Relaxed structures: Nb6FeRu

In Nb6FeRu, a fraction x of the Ru atoms was replaced by Pd. Every composition used one cell of 16 atoms with 2 of these sites, and the atoms and the lattice relaxed.

Nb6FeRu (Pm-3), relaxed in OFR2 (VASP):
{"group": "Pm-3", "cell": {"a": 5.071}, "sites": [["Fe", "1a", 0, 0, 0], ["Nb", "6f", 0, 0.5, 0.2483], ["Ru", "1b", 0.5, 0.5, 0.5]]}

Nb12Fe2PdRu (Fm-3), relaxed in r2SCAN (VASP):
{"group": "Fm-3", "cell": {"a": 10.214}, "sites": [["Fe", "8c", 0.25, 0.25, 0.25], ["Nb", "48h", 0, 0.248, 0.1265], ["Pd", "4b", 0, 0, 0.5], ["Ru", "4a", 0, 0, 0]]}

Nb12Fe2PdRu (Fm-3), relaxed in PBEsol (VASP):
{"group": "Fm-3", "cell": {"a": 10.134}, "sites": [["Fe", "8c", 0.25, 0.25, 0.25], ["Nb", "48h", 0, 0.248, 0.1265], ["Pd", "4b", 0, 0, 0.5], ["Ru", "4a", 0, 0, 0]]}

Nb12Fe2PdRu (Fm-3), relaxed in OFR2 (VASP):
{"group": "Fm-3", "cell": {"a": 10.159}, "sites": [["Fe", "8c", 0.25, 0.25, 0.25], ["Nb", "48h", 0, 0.2481, 0.1265], ["Pd", "4b", 0, 0, 0.5], ["Ru", "4a", 0, 0, 0]]}

Nb6FePd (Pm-3), relaxed in OFR2 (VASP):
{"group": "Pm-3", "cell": {"a": 5.086}, "sites": [["Fe", "1a", 0, 0, 0], ["Nb", "6f", 0, 0.5, 0.2456], ["Pd", "1b", 0.5, 0.5, 0.5]]}
